Relaxed structures: amorphous As24Ge13S63

A learned potential made each cell by melting and quenching, and set its density. DFT then relaxed only the atoms.

A cell of the glass (As20Ge11S52), relaxed in r2SCAN-D3:
83
Lattice="13.4058 0 0 0 13.4058 0 0 0 13.4058" pbc="T T T"
S 5.315 13.394 0.163
S 4.797 4.177 0.314
S 5.168 8.026 0.457
S 1.845 6.703 0.656
Ge 7.009 4.014 0.77
S 2.505 10.357 0.764
As 3.183 0.226 0.898
As 8.123 1.202 0.863
S 11.87 5.822 1.096
S 7.979 5.996 1.096
As 6.129 11.514 1.226
S 10.349 1.046 1.442
Ge 3.169 8.334 1.364
S 0.786 3.509 1.69
Ge 0.06 7.098 1.98
Ge 6.311 7.052 2.087
S 12.868 9.208 2.135
S 7.409 2.662 2.482
S 3.583 1.563 2.711
As 12.412 4.415 2.803
As 1.402 10.286 2.761
S 7.602 12.248 2.76
Ge 1.555 2.21 3.312
S 4.941 5.789 3.258
S 13.145 0.871 3.391
S 7.286 8.56 3.419
S 4.403 11.646 3.432
S 2.684 8.537 3.525
S 0.117 6.066 3.936
As 6.199 11.731 4.576
S 11.95 11.384 4.775
As 6.218 5.652 5.154
S 1.823 3.185 5.319
S 6.636 0.541 5.379
As 6.221 8.223 5.364
Ge 13.075 13.251 5.37
As 4.092 3.115 5.547
S 9.782 8.572 5.642
S 1.812 12.983 5.883
As 1.837 10.749 6.27
S 4.428 5.209 6.456
Ge 10.944 10.33 6.501
As 9.87 0.272 6.628
S 8.047 8.597 6.753
S 12.049 0.883 7.05
S 3.891 10.755 7.174
Ge 5.97 0.943 7.431
S 3.979 1.947 7.487
S 9.699 11.678 7.727
S 10.919 4.194 7.753
S 12.407 9.211 7.779
S 9.906 5.973 8.003
S 7.541 2.442 8.071
As 0.303 11 8.239
S 9.013 1.12 8.589
As 3.632 12.376 8.763
S 5.851 12.76 9.022
S 2.592 7.955 9.075
S 0.57 5.298 9.289
Ge 12.074 4.142 9.709
As 8.932 5.261 9.932
Ge 1.675 9.845 9.899
S 4.729 5.585 10.232
S 12.735 2.103 10.432
S 3.545 3.903 10.373
As 9.023 9.042 10.464
S 3.301 11.172 10.687
S 7.936 7.073 10.803
As 3.151 7.062 11.046
As 1.573 5.028 11.229
S 10.867 5.256 11.177
As 11.937 10.531 11.284
S 7.265 10.115 11.529
S 0.341 9.181 11.563
S 9.016 12.942 11.824
As 4.67 2.616 12.127
S 10.543 8.95 12.137
S 11.874 2.084 12.315
S 2.666 1.727 12.627
S 8.053 2.877 12.612
Ge 10.891 0.141 12.876
S 12.334 11.851 13.115
As 8.336 11.164 13.176

A cell of the glass (As20Ge10S51), relaxed in r2SCAN-D3:
81
Lattice="13.2983 0 0 0 13.2983 0 0 0 13.2983" pbc="T T T"
S 4.194 7.008 0.045
S 13.103 10.646 0.419
S 11.339 7.278 0.463
S 9.103 2.981 0.574
Ge 1.949 3.459 0.736
Ge 13.231 8.455 0.701
As 6.03 7.205 1.314
S 1.373 1.498 1.634
S 6.232 4.982 1.834
As 6.484 12.248 1.825
As 8.482 4.771 1.896
S 6.504 1.221 2.005
S 8.683 11.647 2.041
S 1.762 4.721 2.556
S 1.222 8.068 2.575
S 4.857 7.829 3.187
S 8.212 7.99 3.158
S 11.334 9.73 3.174
S 1.357 9.942 3.372
Ge 1.119 2.776 3.46
S 8.649 3.643 3.853
Ge 7.426 1.765 3.956
S 6.017 11.595 3.954
S 12.375 2.421 4.205
Ge 8.216 11.764 4.215
Ge 9.808 8.759 4.446
As 6.48 8.345 4.66
As 12.916 9.641 4.806
S 8.945 0.422 4.947
S 2.465 2.751 5.256
S 5.729 1.701 5.413
S 12.822 11.742 5.688
S 6.421 6.354 5.824
S 10.601 7.184 5.811
S 9.039 10.378 5.768
As 12.905 2.784 6.418
S 1.462 1.465 6.5
S 2.646 6.277 6.573
S 3.5 11.369 6.619
As 2.08 8.466 6.705
S 4.157 9.412 6.676
S 11.346 1.274 7.071
As 6.724 1.027 7.332
S 6.807 12.016 7.477
Ge 7.593 6.664 7.696
As 9.709 7.989 7.751
As 12.561 10.997 7.795
S 8.076 4.496 8.075
S 4.647 0.898 8.341
As 4.781 11.926 8.46
As 10.25 4.48 8.635
S 10.543 12.116 8.609
Ge 2.002 6.157 8.696
S 0.488 12.549 8.837
S 1.469 8.309 8.897
S 0.349 4.713 9.1
As 11.933 0.574 9.208
S 10.695 6.668 9.191
S 6.198 7.461 9.322
As 5.791 2.936 10.253
S 3.403 5.391 10.256
S 2.199 1.884 10.593
As 7.61 8.702 10.558
Ge 1.687 4.03 10.749
S 7.491 1.513 10.841
S 10.403 3.793 10.814
S 11.04 9.558 10.912
As 9.913 11.645 11.003
S 6.671 4.627 11.538
As 4.126 1.76 11.821
Ge 8.438 3.324 11.781
As 4.148 8.752 11.849
S 6.149 9.816 11.897
As 1.171 10.268 11.926
S 11.104 13.104 11.908
S 8.562 7.256 12.064
S 1.002 8.005 12.076
S 0.53 4.393 12.593
As 10.005 8.872 12.829
S 3.224 10.489 12.975
S 3.986 3.559 13.166

A cell of the glass (As18Ge10S49), relaxed in r2SCAN-D3:
77
Lattice="13.0779 0 0 0 13.0779 0 0 0 13.0779" pbc="T T T"
S 2.394 7.613 0.137
S 12.238 12.09 0.09
S 8.717 12.777 0.328
S 5.919 3.549 1.044
S 7.849 9.219 0.969
S 0.797 12.793 1.104
Ge 10.636 12.779 1.496
As 0.321 1.871 1.575
Ge 8.155 11.237 1.835
S 0.541 5.221 2.014
S 3.213 7.42 1.989
As 7.559 4.343 2.329
As 2.772 5.159 2.403
S 11.364 1.558 2.462
S 6.28 6.167 2.932
S 6.334 11.889 2.934
S 10 11.36 3.093
S 7.18 2.666 3.89
S 9.096 8.188 3.927
S 10.085 4.585 4.254
S 2.873 5.507 4.64
As 7.212 7.176 4.747
S 5.682 8.893 4.772
As 6.973 10.791 4.801
S 0.09 3.017 4.913
S 12.557 6.642 5.059
Ge 8.764 3.159 5.332
S 13.054 10.045 5.625
Ge 2.028 3.739 5.699
Ge 11.809 4.623 5.653
S 9.893 1.303 5.816
S 9.528 9.018 5.762
S 3.275 1.9 5.885
As 2.242 10.039 5.983
S 5.636 12.139 6.04
As 5.745 4.053 6.65
Ge 13.047 8.097 6.673
S 5.056 6.188 7.095
As 9.886 7.161 7.067
S 7.947 4.148 7.178
S 2.118 8.153 7.258
S 2.514 11.654 7.573
Ge 10.938 1.933 7.673
S 12.825 0.784 7.842
S 11.28 4.182 7.778
S 2.004 4.261 7.847
S 8.606 11.521 7.914
Ge 6.376 11.503 8.046
As 3.112 2.263 8.143
S 11.636 7.92 8.356
S 5.222 2.987 8.601
S 8.299 7.705 8.587
S 5.5 9.517 8.605
As 5.682 6.219 9.227
S 9.657 1.612 9.476
As 1.973 10.694 9.524
S 5.479 12.663 9.72
S 11.283 11.462 9.789
As 9.238 12.46 9.874
S 3.677 6.861 9.992
As 12.5 0.289 10.074
Ge 4.433 10.692 10.198
As 9.286 7.23 10.604
S 1.498 12.611 10.603
S 7.41 4.444 11.088
As 9.672 4.59 11.302
S 7.279 7.44 11.598
S 12.341 6.256 11.948
As 7.287 9.691 11.909
S 2.657 4.392 12.059
As 3.949 6.287 12.195
S 5.024 9.965 12.235
As 7.164 2.59 12.376
S 12.831 2.681 12.595
Ge 0.607 4.72 12.914
S 9.263 2.794 12.986
S 10.642 5.877 13.037

A cell of the glass (As20Ge11S52), relaxed in r2SCAN-D3:
83
Lattice="13.4058 0 0 0 13.4058 0 0 0 13.4058" pbc="T T T"
S 10.782 4.149 0.222
As 0.823 10.473 0.583
As 11.297 2.214 0.735
S 4.076 7.004 0.748
S 0.924 4.916 0.802
S 3.073 10.473 0.93
Ge 3.147 4.991 1.027
S 4.863 0.864 1.14
S 6.885 3.49 1.267
S 0.576 8.329 1.355
Ge 2.752 8.429 1.808
S 0.011 11.656 2.364
Ge 5.298 2.563 2.502
S 8.624 0.377 2.691
S 8.426 7.872 2.818
S 11.854 2.702 2.869
S 3.656 4.003 2.975
As 1.713 12.953 3.036
As 9.3 6 3.684
S 11.954 0.902 3.895
S 11.364 6.918 3.977
S 3.222 8.288 3.96
As 8.199 1.904 4.327
S 6.916 10.827 4.252
Ge 8.593 12.292 4.337
S 10.274 10.843 4.402
S 5.908 1.785 4.498
Ge 8.589 9.36 4.479
S 2.898 11.701 4.542
S 0.408 0.6 4.657
S 0.715 4.802 4.696
As 1.697 9.809 4.684
Ge 12.224 5.589 5.52
As 8.031 6.283 5.828
S 8.542 0.386 5.986
S 10.902 3.904 6.059
S 3.158 2.575 6.218
S 8.693 8.34 6.442
Ge 1.837 4.319 6.546
As 4.832 3.997 6.814
S 3.415 5.809 6.991
As 2.112 9.234 7.064
S 12.502 6.995 7.25
S 4.215 9.963 7.304
As 9.56 5.134 7.436
S 8.23 3.311 7.679
S 1.163 11.183 7.741
As 12.46 10.548 8.222
S 11.818 12.698 8.195
S 0.605 3.778 8.318
Ge 13.153 5.705 8.947
S 4.987 3.312 9.021
S 7.053 6.445 9.074
As 4.616 8.642 9.11
Ge 6.963 4.227 9.265
S 6.572 9.697 9.623
S 2.503 1.461 9.931
S 8.515 12.343 9.874
As 3.242 12.707 9.872
Ge 10.663 12.856 10.07
S 0.928 6.985 10.345
S 11.661 5.075 10.473
S 10.391 1.586 10.558
S 11.136 8.454 10.583
As 8.169 1.048 10.672
As 12.751 10.061 10.711
As 8.464 6.363 10.929
S 3.501 9.654 10.861
As 0.606 0.779 10.995
S 7.9 4.165 11.287
Ge 5.455 10.656 11.293
S 1.584 12.178 11.333
S 5.082 12.855 11.271
As 12.427 6.882 11.644
S 11.672 11.753 11.732
As 1.349 3.757 12.297
S 3.621 3.921 12.553
S 7.351 7.056 12.77
S 8.032 0.632 12.89
S 8.027 9.035 12.858
S 0.871 1.673 13.118
As 6.201 1.972 13.067
S 6.403 10.171 13.289

A cell of the glass (As20Ge11S52), relaxed in r2SCAN-D3:
83
Lattice="13.4058 0 0 0 13.4058 0 0 0 13.4058" pbc="T T T"
Ge 11.228 6.487 0.134
Ge 8.918 4.042 0.233
S 4.915 7.492 0.212
As 0.189 12.839 0.216
Ge 3.053 2.522 0.541
S 10.644 0.93 0.742
S 11.081 4.327 0.714
S 7.704 5.834 0.808
As 9.271 9.227 0.959
S 4.016 4.459 1.104
S 1.046 2.58 1.449
Ge 2.952 12.503 1.44
S 7.632 2.802 1.578
S 4.202 0.956 1.685
S 10.825 7.848 1.846
S 7.588 12.807 2.087
Ge 8.951 1.148 2.201
S 0.884 12.404 2.344
S 4.191 10.933 2.463
S 7.989 9.338 2.839
Ge 8.65 11.364 3.438
S 10.869 11.755 3.493
As 1.768 1.834 3.559
S 1.091 6.278 4.092
S 9.772 1.792 4.157
S 4.538 11.921 4.239
S 3.26 3.405 4.348
S 0.004 2.768 4.654
As 6.458 5.617 5.004
Ge 10.169 13.201 5.051
Ge 1.461 4.378 5.172
As 12.609 6.851 5.232
S 12.861 9.073 5.159
As 2.766 11.207 5.458
S 8.237 12.132 5.503
S 8.604 5.223 5.638
S 6.157 7.785 5.716
S 1.501 13.097 5.869
S 9.746 8.291 6.292
S 11.49 0.153 6.787
S 5.709 4.448 6.796
S 5.088 13.32 6.984
As 0.428 9.92 7.065
As 10.502 10.307 7.065
Ge 7.756 8.019 7.229
S 1.576 4.685 7.38
Ge 0.306 6.516 7.437
S 11.579 3.594 7.555
As 7.804 4.547 7.666
As 3.7 11.736 7.743
As 10.239 1.778 7.837
S 1.696 8.254 7.78
S 1.757 12.935 7.941
S 7.255 10.075 8.05
S 12.12 9.776 8.562
As 6.359 0.254 8.849
S 7.815 6.502 8.845
S 9.082 10.572 8.86
S 12.178 6.586 9.063
S 5.444 2.317 9.277
As 11.535 4.527 9.658
S 10.995 1.247 9.895
S 4.978 9.003 10.319
S 5.182 12.626 10.472
S 0.043 3.688 10.578
As 8.957 1.208 10.831
As 6.353 10.686 10.935
S 5.69 4.844 11.193
S 2.487 6.127 11.285
As 5.435 2.603 11.523
S 8.622 3.343 11.507
S 3.129 2.338 11.742
S 11.302 12.02 11.673
S 9.92 7.049 11.824
As 0.855 4.911 12.317
As 3.945 9.131 12.37
Ge 4.194 5.624 12.63
S 13.235 6.891 12.717
As 9.514 13.002 12.731
As 7.999 7.593 12.832
S 2.247 12.179 12.778
S 5.506 10.659 13.054
S 12.229 11.041 13.216

A cell of the glass (As18Ge10S49), relaxed in r2SCAN-D3:
77
Lattice="13.0779 0 0 0 13.0779 0 0 0 13.0779" pbc="T T T"
As 6.552 5.901 0.039
As 0.91 0.372 0.766
Ge 7.277 0.718 0.844
S 6.258 11.771 0.985
S 10.494 2.603 1.107
S 5.914 2.436 1.252
S 12.42 9.938 1.373
As 10.894 8.152 1.525
S 8.86 9.142 1.537
S 3.172 4.426 1.863
S 2.592 12.395 1.897
S 12.338 5.215 2.319
S 6.448 5.827 2.291
S 0.623 1.93 2.399
As 10.198 4.418 2.442
As 4.236 6.297 2.527
S 8.407 0.26 2.72
As 10.467 1.261 2.944
S 12.209 11.085 3.037
Ge 2.04 0.671 3.572
S 1.225 7.394 3.645
S 10.795 8.032 3.757
As 12.312 6.406 4.228
S 3.858 1.683 4.328
S 10.391 3.105 4.294
As 0.944 10.611 4.387
S 4.323 5.712 4.731
S 0.929 12.733 5.227
S 8.798 5.803 5.381
Ge 2.484 6.769 5.397
S 7.074 2.707 5.583
S 1.139 3.752 5.576
S 6.828 8.704 6.106
Ge 2.962 2.512 6.195
S 6.493 12.204 6.165
S 12.927 9.815 6.258
S 3.278 8.547 6.474
S 9.587 10.415 6.548
S 9.867 0.797 6.603
Ge 7.637 0.931 6.781
S 1.327 5.411 6.773
As 8.412 4.119 6.858
As 8.3 7.234 7.088
As 7.502 10.487 7.382
S 4.34 3.681 7.46
Ge 1.533 9.308 7.625
S 2.618 0.885 7.679
As 10.571 12.06 7.737
S 7.025 5.567 7.984
S 7.243 1.802 8.833
S 2.418 10.85 8.939
S 0.834 7.655 9.034
As 3.619 2.309 9.127
S 10.727 5.949 9.432
S 1.884 3.718 9.578
S 11.057 2.516 9.715
S 9.442 11.922 9.735
Ge 7.747 0.198 10.276
As 3.307 9.235 10.336
S 5.694 12.427 10.405
S 12.306 1.214 10.71
As 9.041 6.715 10.767
S 1.28 8.393 10.904
Ge 11.094 4.37 10.964
Ge 0.867 2.656 11.205
S 10.246 8.542 11.42
S 6.838 9.144 11.707
Ge 5.643 10.993 12.093
S 8.611 1.031 12.152
S 12.924 4.393 12.2
S 3.473 10.473 12.221
S 9.409 5.013 12.277
S 2.331 1.525 12.428
As 5.81 3.566 12.407
S 4.486 6.614 12.488
As 8.835 9.968 12.496
As 3.491 4.558 12.71
